Relaxed structures from a DFT study of S on O's site in HfZrO4 (P-1)

They can include metastable forms and reference structures, such as a clean host or a free molecule. Learned potentials proposed many of the starting structures, and made any amorphous part.

A periodic cell (Hf12O47SZr12, charge -1, atomic moments summing to 0.8 μB), relaxed in r2SCAN:
72
Lattice="-6.0065 5.1987 -5.2178 -6.0416 -5.2094 -5.2139 -3.3502 0.0228 10.493" pbc="T T T"
O -8.467 -0.835 -6.997
Zr -10.255 0.177 -6.698
Hf -7.372 -2.41 -6.314
Hf -7.333 2.821 -6.298
O -9.085 1.746 -6.061
O -10.91 -1.276 -5.292
O -6.368 -3.867 -5.109
O -11.39 1.267 -5.069
O -6.264 1.307 -5.091
O -8.114 -1.738 -4.382
O -8.101 3.476 -4.393
Hf -9.819 -2.815 -4.096
Hf -9.829 2.413 -4.129
Zr -6.96 -0.16 -3.679
Zr -12.044 -0.222 -3.649
O -8.684 0.893 -3.411
O -10.454 -1.348 -2.687
O -5.367 -1.307 -2.697
O -5.347 3.761 -2.652
O -5.832 1.334 -2.463
O -10.984 1.376 -2.466
O -5.844 -3.799 -2.447
O -2.507 -0.864 -1.775
O -7.647 -0.852 -1.748
O -12.707 -0.811 -1.663
O -7.598 4.349 -1.747
Zr -9.39 0.239 -1.473
Zr -4.24 0.22 -1.497
Zr -14.453 0.26 -1.385
Hf -6.49 -2.376 -1.041
Hf -6.451 2.801 -1.047
O -8.18 -3.47 -0.766
O -8.176 1.77 -0.792
O -3.081 1.784 -0.829
O -9.923 -1.302 -0.082
O -4.9 -1.271 -0.091
O -10.471 1.276 0.123
O -5.36 1.281 0.15
O -7.186 -1.779 0.89
O -7.173 3.432 0.881
O -12.167 -1.983 0.95
Hf -8.938 2.416 1.118
Hf -8.919 -2.864 1.156
S -13.168 0.487 1.286
Zr -0.842 -0.207 1.54
Zr -10.911 -0.314 1.583
Zr -6.034 -0.203 1.568
O -7.797 -4.408 1.829
O -7.802 0.842 1.787
O -2.608 0.874 1.805
O -4.423 -1.353 2.526
O -9.408 -1.446 2.634
O -9.546 3.867 2.561
O -10.097 1.41 2.746
O -10.106 -3.875 2.779
O -4.907 1.38 2.754
O -6.652 -0.722 3.525
Zr -3.337 0.216 3.73
Zr -8.497 0.27 3.727
O -7.461 -3.179 4.239
Hf -5.613 -2.365 4.162
Hf -5.542 2.807 4.213
O -7.3 1.82 4.431
O -4.007 -1.281 5.16
O -9.202 -1.181 5.182
O -9.148 3.938 5.171
O -4.436 1.244 5.36
O -6.336 -1.767 6.1
Hf -8.176 -2.589 6.298
Hf -7.979 2.402 6.361
Zr -5.121 -0.212 6.796
O -6.916 0.802 7.039

A periodic cell (Hf24O95SZr24), relaxed in r2SCAN:
144
Lattice="4.2063 -10.4216 -5.2528 -4.2767 -10.3946 5.2606 -6.9153 -0.0147 -10.4522" pbc="T T T"
Zr -3.556 -10.634 -14.168
O -2.504 -9.026 -12.947
O -4.302 -11.279 -12.243
O -4.321 -6.077 -12.244
Zr -0.919 -10.263 -11.961
Hf -3.156 -12.835 -11.549
Hf -3.154 -7.608 -11.55
O -4.903 -13.848 -11.278
O -4.872 -8.674 -11.264
O -6.808 -16.822 -10.597
O -6.715 -11.692 -10.553
O -1.57 -11.721 -10.571
O -6.695 -6.496 -10.552
O -6.688 -1.3 -10.549
O -2.045 -9.167 -10.349
O -3.955 -17.385 -9.651
O -3.894 -12.173 -9.642
O -3.876 -6.99 -9.636
Hf -5.794 -18.218 -9.45
Hf -5.628 -13.223 -9.356
Hf -5.613 -8.04 -9.359
Hf -0.477 -8.048 -9.403
Hf -5.544 -2.845 -9.347
Zr -2.725 -15.859 -8.943
Zr -7.924 -15.784 -8.919
Zr -2.703 -10.654 -8.938
Zr -7.845 -10.643 -8.91
Zr -2.684 -5.462 -8.946
Zr -7.812 -5.425 -8.916
O -4.463 -14.761 -8.674
O -4.442 -9.558 -8.662
O 0.687 -9.565 -8.704
O -4.454 -4.429 -8.682
O -6.322 -16.91 -7.956
O -1.116 -11.796 -7.967
O -1.098 -6.596 -7.977
O -6.248 -11.772 -7.936
O -6.247 -6.595 -7.936
O -6.254 -1.45 -7.891
O -6.766 -14.252 -7.712
O -1.625 -14.287 -7.735
O -6.756 -9.065 -7.711
O -1.609 -9.076 -7.736
O -6.712 -3.885 -7.708
O -3.447 -16.512 -7.032
O -3.413 -11.295 -7.015
O 1.703 -11.29 -7.043
O -3.398 -6.095 -7.011
O -8.496 -5.98 -6.971
O -8.523 -11.248 -6.926
Zr -5.146 -10.191 -6.751
Zr -0.028 -10.204 -6.764
Zr -5.173 -15.406 -6.746
Zr -5.145 -5.017 -6.734
Hf -2.274 -18.03 -6.325
Hf -7.384 -12.826 -6.275
Hf -2.246 -12.816 -6.319
Hf -7.414 -7.594 -6.322
Hf -2.227 -7.611 -6.318
O -9.263 -8.413 -6.242
O -4.011 -19.099 -6.089
O 1.135 -8.659 -6.07
O -3.952 -13.904 -6.038
O -9.128 -13.845 -6.023
O -3.947 -8.675 -6.038
O -3.954 -3.471 -6.049
O -0.702 -16.912 -5.352
O -0.683 -11.696 -5.35
O -5.839 -16.924 -5.341
O -5.737 -11.726 -5.33
O -5.822 -6.502 -5.318
O -0.671 -6.49 -5.344
O -6.26 -14.39 -5.116
O -1.16 -14.349 -5.121
O -6.251 -9.162 -5.114
O -1.153 -9.145 -5.111
O -6.268 -3.94 -5.096
O -1.137 -3.933 -5.114
O -3.028 -17.38 -4.437
O -2.983 -12.184 -4.405
O 2.124 -12.136 -4.425
O -2.984 -6.961 -4.409
O 2.125 -6.937 -4.44
O -2.968 -1.767 -4.415
O -7.95 -12.389 -4.304
Hf 0.408 -13.214 -4.156
Hf -4.689 -13.288 -4.135
Hf -4.702 -8.027 -4.141
Hf 0.424 -8.031 -4.142
Hf -4.689 -2.835 -4.127
S -8.952 -9.92 -3.951
Zr -1.819 -15.858 -3.721
Zr -6.711 -10.739 -3.704
Zr -1.811 -10.641 -3.705
Zr -1.791 -5.436 -3.702
O 1.565 -14.741 -3.461
O -3.553 -14.777 -3.426
O -3.555 -9.561 -3.425
O 1.599 -9.537 -3.446
O -3.532 -4.355 -3.43
O -0.248 -16.971 -2.74
O -5.254 -11.847 -2.665
O -0.225 -11.767 -2.728
O -5.349 -6.587 -2.712
O -0.21 -6.564 -2.723
O -0.772 -19.465 -2.511
O -5.873 -14.29 -2.479
O -0.742 -14.25 -2.505
O -5.843 -9.094 -2.492
O -0.716 -9.052 -2.494
O -0.72 -3.844 -2.488
O -2.566 -16.486 -1.804
O -7.607 -11.254 -1.767
O -2.511 -11.265 -1.761
O -2.509 -6.08 -1.772
Zr -4.283 -15.394 -1.493
Zr 0.85 -15.354 -1.546
Zr -4.237 -10.186 -1.471
Zr 0.872 -10.193 -1.524
Zr -4.241 -4.987 -1.497
Zr 0.86 -4.977 -1.503
Hf -1.421 -18.012 -1.113
Hf -1.368 -12.798 -1.069
Hf -1.341 -7.596 -1.069
Hf -1.327 -2.37 -1.069
Hf -6.5 -12.812 -1.049
O -3.094 -13.867 -0.788
O -3.065 -8.657 -0.788
O -3.053 -3.454 -0.798
O -4.926 -11.68 -0.067
O -0.393 -19.474 0.097
O -0.288 -14.302 0.124
O -5.389 -9.126 0.131
O -0.266 -9.134 0.127
O -0.23 -3.921 0.13
O -2.111 -12.166 0.849
O -2.087 -6.96 0.855
Hf -3.859 -13.193 1.121
Hf -3.81 -8.029 1.127
Zr -6.048 -10.621 1.558
O -2.712 -14.718 1.828
O -2.684 -9.591 1.793
O -4.464 -11.747 2.552
Zr -3.348 -10.142 3.787

A periodic cell (Hf24O95SZr24, charge +2), relaxed in r2SCAN:
144
Lattice="4.2063 -10.4216 -5.2528 -4.2767 -10.3946 5.2606 -6.9153 -0.0147 -10.4522" pbc="T T T"
Zr -3.61 -10.662 -14.219
O -2.33 -9.033 -12.999
O -4.278 -11.286 -12.277
O -4.341 -6.092 -12.252
Zr -0.968 -10.281 -11.903
Hf -3.18 -12.836 -11.551
Hf -3.156 -7.596 -11.542
O -4.885 -13.892 -11.267
O -4.84 -8.701 -11.266
O -6.761 -16.881 -10.57
O -6.716 -11.707 -10.562
O -1.6 -11.716 -10.575
O -6.699 -6.514 -10.553
O -6.771 -1.371 -10.594
O -2.061 -9.168 -10.35
O -3.912 -12.174 -9.652
O -3.884 -6.974 -9.656
O -3.936 -17.445 -9.585
Hf -5.816 -18.215 -9.356
Hf -5.641 -13.227 -9.357
Hf -5.611 -8.038 -9.371
Hf -0.495 -8.033 -9.401
Hf -5.579 -2.854 -9.368
Zr -7.942 -15.78 -8.915
Zr -2.743 -15.849 -8.919
Zr -2.721 -10.656 -8.926
Zr -7.851 -10.646 -8.921
Zr -7.832 -5.449 -8.925
Zr -2.691 -5.446 -8.946
O -4.481 -14.768 -8.668
O -4.445 -9.552 -8.661
O 0.659 -9.562 -8.716
O -4.446 -4.388 -8.673
O -1.129 -11.802 -7.972
O -1.109 -6.588 -7.981
O -6.165 -1.32 -7.988
O -6.346 -16.897 -7.924
O -6.265 -11.756 -7.939
O -6.228 -6.559 -7.936
O -1.639 -14.296 -7.735
O -6.779 -14.242 -7.714
O -1.619 -9.073 -7.739
O -6.747 -9.04 -7.695
O -6.729 -3.836 -7.719
O 1.68 -11.313 -7.072
O -3.456 -16.493 -7.011
O -8.614 -11.361 -7.047
O -3.419 -11.297 -7.016
O -8.565 -6.148 -6.975
O -3.402 -6.076 -7.015
Zr -5.131 -10.188 -6.756
Zr -0.045 -10.209 -6.767
Zr -5.183 -15.388 -6.732
Zr -5.124 -4.974 -6.746
Hf -2.294 -18.031 -6.326
Hf -7.405 -12.825 -6.288
Hf -2.247 -12.822 -6.318
Hf -2.228 -7.603 -6.327
Hf -7.265 -7.543 -6.304
O -4.037 -19.097 -6.121
O 1.14 -8.681 -6.066
O -3.97 -3.433 -6.064
O -9.127 -13.879 -5.996
O -3.971 -13.888 -6.04
O -3.948 -8.659 -6.044
O -9.016 -8.728 -5.908
O -0.688 -11.704 -5.351
O -5.85 -16.912 -5.337
O -0.717 -16.918 -5.348
O -5.768 -11.714 -5.334
O -5.805 -6.474 -5.315
O -0.665 -6.482 -5.348
O -6.288 -14.36 -5.109
O -1.187 -14.36 -5.117
O -6.208 -9.132 -5.101
O -1.155 -9.141 -5.116
O -6.274 -3.933 -5.098
O -1.167 -3.913 -5.142
S -8.879 -9.939 -4.713
O -3.021 -1.721 -4.48
O -3.04 -17.395 -4.436
O -2.995 -12.176 -4.415
O 2.085 -12.151 -4.433
O -2.977 -6.948 -4.421
O 2.133 -6.942 -4.447
O -8.044 -12.271 -4.313
Hf -4.69 -13.285 -4.141
Hf 0.377 -13.242 -4.142
Hf -4.667 -8.014 -4.123
Hf 0.413 -8.025 -4.147
Hf -4.705 -2.843 -4.124
Zr -1.838 -15.867 -3.719
Zr -6.676 -10.704 -3.715
Zr -1.809 -10.645 -3.715
Zr -1.795 -5.425 -3.712
O -3.569 -14.783 -3.436
O 1.573 -14.748 -3.424
O -3.551 -9.553 -3.422
O 1.614 -9.519 -3.44
O -3.535 -4.335 -3.432
O -0.256 -16.986 -2.726
O -5.278 -11.828 -2.69
O -0.226 -11.773 -2.729
O -5.363 -6.59 -2.709
O -0.217 -6.562 -2.73
O -0.794 -19.478 -2.523
O -5.883 -14.267 -2.489
O -0.747 -14.268 -2.503
O -5.854 -9.094 -2.494
O -0.706 -9.06 -2.499
O -0.731 -3.849 -2.508
O -7.677 -11.193 -1.884
O -2.575 -16.491 -1.801
O -2.525 -11.28 -1.791
O -2.528 -6.096 -1.797
Zr -4.299 -15.392 -1.504
Zr 0.834 -15.377 -1.539
Zr -4.23 -10.184 -1.476
Zr 0.869 -10.196 -1.526
Zr -4.263 -5.011 -1.502
Zr 0.845 -4.985 -1.506
Hf -1.436 -18.018 -1.107
Hf -6.523 -12.786 -1.085
Hf -1.374 -12.796 -1.085
Hf -1.346 -7.596 -1.082
Hf -1.397 -2.425 -1.092
O -3.098 -13.876 -0.797
O -3.053 -8.683 -0.772
O -3.086 -3.493 -0.778
O -4.96 -11.676 -0.101
O -0.357 -19.49 0.074
O -0.294 -14.324 0.116
O -5.398 -9.125 0.121
O -0.253 -9.136 0.12
O -0.263 -3.957 0.118
O -2.154 -12.115 0.792
O -2.112 -6.932 0.815
Hf -3.87 -13.204 1.077
Hf -3.83 -8.015 1.11
Zr -6.102 -10.613 1.517
O -2.714 -14.698 1.829
O -2.645 -9.491 1.877
O -4.502 -11.755 2.502
Zr -3.485 -10.297 3.678

A periodic cell (Hf24O95SZr24, charge +4), relaxed in r2SCAN:
144
Lattice="4.2063 -10.4216 -5.2528 -4.2767 -10.3946 5.2606 -6.9153 -0.0147 -10.4522" pbc="T T T"
Zr -3.651 -10.678 -14.185
O -2.353 -9.132 -13.051
O -4.308 -11.31 -12.262
O -4.347 -6.089 -12.245
Zr -1.032 -10.371 -11.898
Hf -3.177 -7.598 -11.553
Hf -3.205 -12.849 -11.547
O -4.826 -8.719 -11.252
O -4.866 -13.937 -11.231
O -6.809 -16.904 -10.598
O -6.707 -11.72 -10.55
O -1.62 -11.734 -10.547
O -6.684 -6.496 -10.546
O -6.686 -1.29 -10.542
O -1.994 -9.159 -10.366
O -3.919 -12.168 -9.65
O -3.882 -6.964 -9.668
O -4.002 -17.316 -9.563
Hf -5.943 -18.33 -9.461
Hf -5.636 -13.229 -9.352
Hf -5.607 -8.03 -9.352
Hf -0.501 -7.98 -9.378
Hf -5.584 -2.819 -9.363
Zr -2.655 -15.715 -8.978
Zr -7.97 -15.8 -8.932
Zr -2.733 -10.651 -8.909
Zr -7.835 -10.649 -8.911
Zr -7.805 -5.441 -8.904
Zr -2.707 -5.435 -8.938
O 0.678 -9.518 -8.76
O -4.439 -14.743 -8.606
O -4.436 -9.538 -8.63
O -4.413 -4.318 -8.647
O -6.398 -16.927 -7.962
O -1.136 -11.804 -7.965
O -1.114 -6.584 -7.983
S -3.925 -18.253 -7.947
O -6.263 -11.763 -7.927
O -6.238 -6.575 -7.922
O -6.193 -1.353 -7.925
O -1.652 -14.314 -7.728
O -6.8 -14.231 -7.709
O -6.741 -9.061 -7.66
O -1.625 -9.065 -7.74
O -6.729 -3.856 -7.702
O -3.704 -16.819 -7.185
O 1.679 -11.302 -7.069
O -8.599 -11.316 -7.027
O -3.441 -11.323 -7.017
O -8.591 -6.196 -6.962
O -3.421 -6.096 -7.028
Zr -0.055 -10.21 -6.777
Zr -5.134 -4.996 -6.75
Zr -5.326 -15.338 -6.741
Zr -5.139 -10.195 -6.729
O -4.016 -19.031 -6.275
Hf -7.427 -12.76 -6.281
Hf -2.258 -12.831 -6.306
Hf -7.366 -7.645 -6.273
Hf -2.247 -7.608 -6.31
O 1.118 -8.69 -6.07
O -3.943 -14.02 -6.014
O -9.105 -13.863 -5.963
O -3.984 -8.666 -6.002
O -3.961 -3.436 -6.048
O -9.028 -8.844 -5.68
O -0.689 -11.712 -5.36
O -5.858 -16.889 -5.349
O -5.776 -11.72 -5.314
O -5.877 -6.489 -5.297
O -0.689 -6.482 -5.346
O -1.165 -14.357 -5.124
O -6.33 -14.321 -5.098
O -1.165 -9.144 -5.123
O -6.246 -3.911 -5.104
O -1.165 -3.898 -5.126
O -6.287 -9.141 -5.01
O -3.032 -17.353 -4.54
O 2.108 -6.949 -4.462
O -3.008 -1.697 -4.472
O -3.009 -12.189 -4.438
O 2.11 -12.166 -4.44
O -8.17 -11.999 -4.4
O -3.005 -6.93 -4.414
Hf -4.689 -13.299 -4.137
Hf 0.399 -13.245 -4.142
Hf -4.657 -8.038 -4.09
Hf 0.393 -8.032 -4.142
Hf -4.657 -2.811 -4.12
Zr -1.833 -15.844 -3.711
Zr -6.727 -10.72 -3.692
Zr -1.783 -10.663 -3.73
Zr -1.781 -5.425 -3.707
O -3.559 -14.77 -3.406
O 1.587 -14.746 -3.408
O -3.488 -9.557 -3.428
O 1.597 -9.521 -3.429
O -3.535 -4.33 -3.421
O -0.272 -16.979 -2.729
O -5.326 -11.826 -2.705
O -0.195 -11.788 -2.729
O -5.409 -6.563 -2.661
O -0.212 -6.56 -2.725
O -0.749 -19.476 -2.493
O -5.877 -14.268 -2.478
O -0.745 -14.282 -2.503
O -0.711 -9.068 -2.491
O -0.73 -3.842 -2.492
O -5.676 -9.153 -2.414
O -7.707 -11.172 -1.869
O -2.609 -16.518 -1.835
O -2.495 -11.339 -1.827
O -2.523 -6.107 -1.798
Zr -4.301 -15.378 -1.487
Zr 0.839 -15.398 -1.536
Zr -4.142 -10.231 -1.46
Zr 0.853 -10.2 -1.51
Zr -4.201 -4.976 -1.492
Zr 0.853 -4.965 -1.49
Hf -1.481 -18.018 -1.133
Hf -6.512 -12.796 -1.061
Hf -1.353 -12.824 -1.071
Hf -1.324 -7.593 -1.075
Hf -1.34 -2.385 -1.082
Hf -6.236 -7.682 -0.984
O -3.081 -13.895 -0.766
O -3.045 -3.467 -0.787
O -3.021 -8.698 -0.735
O -4.952 -11.671 -0.086
O -4.841 -6.479 -0.072
O -0.407 -19.539 0.088
O -0.28 -14.341 0.127
O -0.238 -9.131 0.138
O -0.241 -3.917 0.137
O -5.338 -9.113 0.179
O -2.155 -12.09 0.794
O -2.081 -6.915 0.819
Hf -3.862 -13.186 1.109
Hf -3.753 -8.002 1.167
Zr -6.063 -10.61 1.569
O -2.709 -14.683 1.854
O -2.575 -9.433 1.946
O -4.473 -11.739 2.541
Zr -3.388 -10.193 3.761

A periodic cell (Hf24O95SZr24, charge -2), relaxed in r2SCAN:
144
Lattice="4.2063 -10.4216 -5.2528 -4.2767 -10.3946 5.2606 -6.9153 -0.0147 -10.4522" pbc="T T T"
Zr -3.506 -10.634 -14.184
O -2.581 -9.036 -12.976
O -4.305 -11.313 -12.257
O -4.336 -6.098 -12.264
Zr -0.93 -10.197 -12.05
Hf -3.132 -7.598 -11.56
Hf -3.146 -12.827 -11.546
O -4.86 -8.677 -11.256
O -4.86 -13.923 -11.248
O -6.824 -16.875 -10.617
O -6.717 -11.697 -10.564
O -1.594 -11.724 -10.561
O -6.694 -6.505 -10.568
O -6.665 -1.327 -10.569
O -2.078 -9.128 -10.36
O -4.131 -17.01 -9.909
O -3.924 -12.141 -9.664
O -3.895 -6.949 -9.65
Hf -5.796 -18.383 -9.455
Hf -5.63 -13.228 -9.356
Hf -5.608 -8.038 -9.359
Hf -5.591 -2.853 -9.364
Hf -0.474 -8.074 -9.35
Zr -2.704 -10.649 -8.958
Zr -7.824 -5.451 -8.954
Zr -2.777 -15.871 -8.945
Zr -7.893 -15.82 -8.928
Zr -7.848 -10.626 -8.917
Zr -2.687 -5.453 -8.94
O -4.437 -9.541 -8.655
O -4.439 -14.656 -8.584
O -4.416 -4.35 -8.646
O 0.738 -9.505 -8.543
O -6.331 -16.925 -7.967
O -6.26 -11.76 -7.951
O -1.12 -11.767 -7.96
O -6.24 -6.57 -7.944
O -1.114 -6.568 -7.948
O -6.23 -1.442 -7.913
O -1.624 -14.254 -7.73
O -6.789 -14.247 -7.716
O -6.752 -9.053 -7.716
O -1.619 -9.072 -7.729
O -6.738 -3.899 -7.706
O -8.606 -6.16 -7.151
O -3.448 -16.44 -6.976
O -8.564 -11.285 -6.994
O -3.429 -11.301 -7.03
O 1.696 -11.309 -7.028
O -3.42 -6.101 -7.017
Zr -5.186 -15.386 -6.732
Zr -5.16 -10.187 -6.735
Zr -0.029 -10.201 -6.728
Zr -5.149 -5.004 -6.727
Hf -2.346 -18.078 -6.335
Hf -7.404 -12.802 -6.3
Hf -2.267 -12.813 -6.317
Hf -7.402 -7.563 -6.298
Hf -2.235 -7.601 -6.309
O -9.117 -13.894 -6.009
O -3.986 -13.871 -6.006
O -3.932 -8.688 -6.029
O 1.135 -8.658 -6.032
O -9.113 -8.646 -6.001
O -3.946 -3.49 -6.017
O -3.886 -19.296 -5.723
O -5.83 -16.914 -5.327
O -5.813 -11.718 -5.342
O -0.688 -11.716 -5.342
O -5.823 -6.52 -5.328
O -0.677 -6.481 -5.338
O -6.307 -14.352 -5.092
O -1.169 -14.35 -5.119
O -6.231 -9.154 -5.128
O -1.148 -9.143 -5.11
O -6.266 -3.949 -5.09
O -1.141 -3.924 -5.118
O -3.058 -17.337 -4.423
O -8.156 -12.178 -4.423
O -3.004 -12.162 -4.413
O 2.139 -12.156 -4.439
O -2.994 -6.95 -4.417
O 2.114 -6.932 -4.442
O -2.999 -1.715 -4.432
Hf 0.426 -13.232 -4.156
Hf -4.728 -13.233 -4.128
Hf -4.695 -8.053 -4.11
Hf 0.43 -8.039 -4.133
Hf -4.712 -2.815 -4.128
Zr -1.847 -15.852 -3.74
Zr -6.918 -10.693 -3.682
Zr -1.786 -10.655 -3.709
Zr -1.807 -5.429 -3.708
O -3.568 -14.731 -3.413
O 1.58 -14.733 -3.447
O -3.465 -9.549 -3.437
O 1.607 -9.537 -3.441
O -3.53 -4.326 -3.425
S -8.067 -8.634 -3.021
O -0.274 -16.969 -2.765
O -5.336 -11.793 -2.693
O -0.194 -11.787 -2.728
O -5.36 -6.556 -2.742
O -0.222 -6.564 -2.731
O -0.755 -19.46 -2.503
O -5.883 -14.263 -2.47
O -0.725 -14.274 -2.492
O -0.7 -9.066 -2.493
O -0.715 -3.846 -2.503
O -5.616 -9.088 -2.424
O -2.587 -16.48 -1.811
O -7.713 -11.342 -1.838
O -2.493 -11.316 -1.797
O -2.531 -6.096 -1.804
Zr -4.296 -15.383 -1.496
Zr 0.867 -15.398 -1.534
Zr -4.205 -10.212 -1.474
Zr 0.899 -10.194 -1.533
Zr -4.279 -5.006 -1.514
Zr 0.869 -4.984 -1.526
Hf -1.434 -17.998 -1.122
Hf -6.517 -12.789 -1.061
Hf -1.346 -12.814 -1.078
Hf -1.345 -7.598 -1.092
Hf -1.343 -2.386 -1.072
O -3.084 -13.874 -0.781
O -3.028 -8.7 -0.775
O -3.056 -3.482 -0.798
O -4.939 -11.697 -0.082
O -4.93 -6.508 -0.124
O -0.432 -19.502 0.048
O -0.276 -14.321 0.126
O -0.256 -9.129 0.12
O -0.245 -3.933 0.106
O -5.359 -9.141 0.167
O -2.127 -12.133 0.821
O -2.118 -6.926 0.766
Hf -3.854 -13.202 1.111
Hf -3.828 -8.015 1.101
Zr -6.07 -10.606 1.563
O -2.695 -14.713 1.821
O -2.646 -9.509 1.838
O -4.483 -11.745 2.528
Zr -3.381 -10.172 3.776

A periodic cell (Hf24O95SZr24, charge -1, atomic moments summing to 0.7 μB), relaxed in r2SCAN:
144
Lattice="4.2063 -10.4216 -5.2528 -4.2767 -10.3946 5.2606 -6.9153 -0.0147 -10.4522" pbc="T T T"
Zr -3.576 -10.646 -14.178
O -2.518 -9.059 -13.009
O -4.315 -11.312 -12.264
O -4.332 -6.09 -12.258
Zr -0.914 -10.21 -11.977
Hf -3.135 -7.603 -11.567
Hf -3.147 -12.818 -11.548
O -4.85 -8.683 -11.261
O -4.853 -13.919 -11.243
O -6.717 -11.691 -10.561
O -1.592 -11.73 -10.555
O -6.694 -6.493 -10.565
O -6.676 -1.282 -10.562
O -2.075 -9.132 -10.359
O -4.143 -17.002 -9.909
O -3.926 -12.132 -9.671
O -3.895 -6.944 -9.663
Hf -5.813 -18.299 -9.463
Hf -5.604 -8.031 -9.36
Hf -5.584 -2.828 -9.361
Hf -5.629 -13.221 -9.349
Hf -0.479 -8.064 -9.342
Zr -7.822 -5.445 -8.952
Zr -2.774 -15.861 -8.948
Zr -7.908 -15.795 -8.924
Zr -7.846 -10.624 -8.922
Zr -2.711 -10.648 -8.944
Zr -2.692 -5.447 -8.944
O -4.437 -14.65 -8.58
O -4.435 -9.531 -8.649
O -4.411 -4.325 -8.641
O 0.74 -9.492 -8.537
O -6.338 -16.913 -7.97
O -1.121 -11.767 -7.958
O -6.263 -11.751 -7.947
O -6.242 -6.56 -7.948
O -1.118 -6.562 -7.949
O -6.221 -1.386 -7.94
O -1.627 -14.257 -7.729
O -6.789 -14.238 -7.71
O -1.618 -9.069 -7.728
O -6.752 -9.047 -7.714
O -6.73 -3.872 -7.706
O -8.615 -6.172 -7.152
O -3.467 -16.471 -7.001
O -8.578 -11.291 -7.016
O -3.433 -11.306 -7.029
O 1.697 -11.306 -7.026
O -3.428 -6.102 -7.026
Zr -5.186 -15.379 -6.728
Zr -5.157 -10.181 -6.734
Zr -0.032 -10.2 -6.728
Zr -5.148 -4.997 -6.726
Hf -2.344 -18.077 -6.34
Hf -7.403 -12.787 -6.3
Hf -2.264 -12.812 -6.315
Hf -7.4 -7.565 -6.301
Hf -2.24 -7.597 -6.311
O -9.112 -13.877 -5.996
O -3.972 -13.889 -5.998
O -9.095 -8.692 -5.954
O -3.929 -8.686 -6.028
O 1.153 -8.673 -6.015
O -3.942 -3.493 -6.005
O -3.879 -19.3 -5.719
O -5.836 -16.916 -5.335
O -5.801 -11.725 -5.339
O -0.688 -11.715 -5.341
O -5.838 -6.52 -5.33
O -0.672 -6.484 -5.338
O -1.17 -14.355 -5.119
O -6.309 -14.345 -5.09
O -6.222 -9.16 -5.121
O -1.144 -9.14 -5.111
O -6.269 -3.941 -5.09
O -1.138 -3.926 -5.113
O -3.066 -17.33 -4.433
O -3 -12.163 -4.415
O 2.124 -12.153 -4.437
O -8.169 -12.112 -4.427
O -2.995 -6.94 -4.422
O 2.123 -6.933 -4.435
O -3.002 -1.714 -4.426
Hf 0.407 -13.236 -4.154
Hf -4.715 -13.244 -4.125
Hf -4.689 -8.05 -4.112
Hf 0.422 -8.026 -4.131
Hf -4.709 -2.822 -4.119
Zr -1.849 -15.856 -3.739
Zr -6.853 -10.714 -3.67
Zr -1.792 -10.651 -3.71
Zr -1.805 -5.426 -3.705
O -3.563 -14.735 -3.404
O 1.588 -14.718 -3.44
O -3.467 -9.544 -3.435
O 1.599 -9.535 -3.436
O -3.529 -4.327 -3.42
S -8.112 -8.695 -3.051
O -0.278 -16.965 -2.769
O -5.305 -11.802 -2.682
O -0.194 -11.782 -2.728
O -5.373 -6.563 -2.747
O -0.218 -6.553 -2.727
O -0.755 -19.454 -2.493
O -5.881 -14.266 -2.468
O -0.727 -14.269 -2.494
O -0.698 -9.057 -2.495
O -0.715 -3.839 -2.496
O -5.628 -9.094 -2.421
O -2.591 -16.495 -1.81
O -7.692 -11.347 -1.822
O -2.489 -11.309 -1.797
O -2.536 -6.096 -1.81
Zr -4.296 -15.38 -1.492
Zr 0.866 -15.381 -1.545
Zr -4.2 -10.206 -1.463
Zr 0.879 -10.189 -1.521
Zr -4.278 -5.004 -1.515
Zr 0.872 -4.971 -1.514
Hf -1.442 -17.997 -1.118
Hf -6.51 -12.799 -1.051
Hf -1.35 -12.81 -1.077
Hf -1.345 -7.587 -1.091
Hf -1.346 -2.385 -1.075
O -3.08 -13.878 -0.776
O -3.024 -8.693 -0.774
O -3.056 -3.481 -0.794
O 0.087 -16.843 -0.175
O -4.941 -11.692 -0.079
O -4.94 -6.507 -0.131
O -0.364 -19.51 0.085
O -0.272 -14.31 0.129
O -0.252 -9.118 0.121
O -0.24 -3.911 0.114
O -5.359 -9.135 0.172
O -2.134 -12.122 0.814
O -2.124 -6.905 0.758
Hf -3.86 -13.19 1.109
Hf -3.83 -8.002 1.094
Zr -6.076 -10.604 1.562
O -2.695 -14.697 1.832
O -2.643 -9.49 1.837
O -4.484 -11.737 2.528
Zr -3.386 -10.163 3.74
